Relaxed structures: CsSrSb

In CsSrSb, every Sr atom was replaced by Ca or Ba. Each began in the structure of CsSrSb, and the atoms and the lattice relaxed within its symmetry.

CsSrSb (P4/nmm), relaxed in LDA (Quantum ESPRESSO):
{"group": "P4/nmm", "origin": 2, "cell": {"a": 5.534, "c": 8.565}, "sites": [["Cs", "2c", 0.25, 0.25, 0.6319], ["Sb", "2c", 0.25, 0.25, 0.1996], ["Sr", "2a", 0.25, 0.75, 0]]}

CsSrSb (P4/nmm), relaxed in optB88-vdW (SIESTA):
{"group": "P4/nmm", "origin": 2, "cell": {"a": 5.642, "c": 8.856}, "sites": [["Cs", "2c", 0.25, 0.25, 0.6315], ["Sb", "2c", 0.25, 0.25, 0.1992], ["Sr", "2a", 0.25, 0.75, 0]]}

CsCaSb (P4/nmm), relaxed in PBEsol (VASP):
{"group": "P4/nmm", "origin": 2, "cell": {"a": 5.384, "c": 8.67}, "sites": [["Ca", "2a", 0.25, 0.75, 0], ["Cs", "2c", 0.25, 0.25, 0.6358], ["Sb", "2c", 0.25, 0.25, 0.1884]]}

CsCaSb (P4/nmm), relaxed in LDA (Quantum ESPRESSO):
{"group": "P4/nmm", "origin": 2, "cell": {"a": 5.288, "c": 8.488}, "sites": [["Ca", "2a", 0.25, 0.75, 0], ["Cs", "2c", 0.25, 0.25, 0.6349], ["Sb", "2c", 0.25, 0.25, 0.1902]]}

CsCaSb (P4/nmm), relaxed in HSE06 (VASP):
{"group": "P4/nmm", "origin": 2, "cell": {"a": 5.453, "c": 8.841}, "sites": [["Ca", "2a", 0.25, 0.75, 0], ["Cs", "2c", 0.25, 0.25, 0.6361], ["Sb", "2c", 0.25, 0.25, 0.1862]]}

CsCaSb (P4/nmm), relaxed in optB88-vdW (SIESTA):
{"group": "P4/nmm", "origin": 2, "cell": {"a": 5.387, "c": 8.806}, "sites": [["Ca", "2a", 0.25, 0.75, 0], ["Cs", "2c", 0.25, 0.25, 0.6352], ["Sb", "2c", 0.25, 0.25, 0.1903]]}

CsBaSb (P4/nmm), relaxed in LDA (Quantum ESPRESSO):
{"group": "P4/nmm", "origin": 2, "cell": {"a": 5.723, "c": 8.687}, "sites": [["Ba", "2a", 0.25, 0.75, 0], ["Cs", "2c", 0.25, 0.25, 0.6305], ["Sb", "2c", 0.25, 0.25, 0.2117]]}

CsBaSb (P4/nmm), relaxed in optB88-vdW (SIESTA):
{"group": "P4/nmm", "origin": 2, "cell": {"a": 5.877, "c": 8.887}, "sites": [["Ba", "2a", 0.25, 0.75, 0], ["Cs", "2c", 0.25, 0.25, 0.6297], ["Sb", "2c", 0.25, 0.25, 0.2084]]}

CsCaSb (P4/nmm), held on the lattice of CsSrSb, relaxed in r2SCAN (VASP):
{"group": "P4/nmm", "origin": 2, "cell": {"a": 5.728, "c": 8.889}, "sites": [["Ca", "2a", 0.25, 0.75, 0], ["Cs", "2c", 0.25, 0.25, 0.6401], ["Sb", "2c", 0.25, 0.25, 0.1716]]}

CsCaSb (P4/nmm), held on the lattice of CsSrSb, relaxed in PBEsol (VASP):
{"group": "P4/nmm", "origin": 2, "cell": {"a": 5.64, "c": 8.74}, "sites": [["Ca", "2a", 0.25, 0.75, 0], ["Cs", "2c", 0.25, 0.25, 0.641], ["Sb", "2c", 0.25, 0.25, 0.1746]]}

CsCaSb (P4/nmm), held on the lattice of CsSrSb, relaxed in LDA (Quantum ESPRESSO):
{"group": "P4/nmm", "origin": 2, "cell": {"a": 5.534, "c": 8.566}, "sites": [["Ca", "2a", 0.25, 0.75, 0], ["Cs", "2c", 0.25, 0.25, 0.6398], ["Sb", "2c", 0.25, 0.25, 0.1771]]}

CsCaSb (P4/nmm), held on the lattice of CsSrSb, relaxed in HSE06 (VASP):
{"group": "P4/nmm", "origin": 2, "cell": {"a": 5.726, "c": 8.878}, "sites": [["Ca", "2a", 0.25, 0.75, 0], ["Cs", "2c", 0.25, 0.25, 0.6412], ["Sb", "2c", 0.25, 0.25, 0.1723]]}

CsCaSb (P4/nmm), held on the lattice of CsSrSb, relaxed in optB88-vdW (SIESTA):
{"group": "P4/nmm", "origin": 2, "cell": {"a": 5.642, "c": 8.857}, "sites": [["Ca", "2a", 0.25, 0.75, 0], ["Cs", "2c", 0.25, 0.25, 0.6404], ["Sb", "2c", 0.25, 0.25, 0.1788]]}
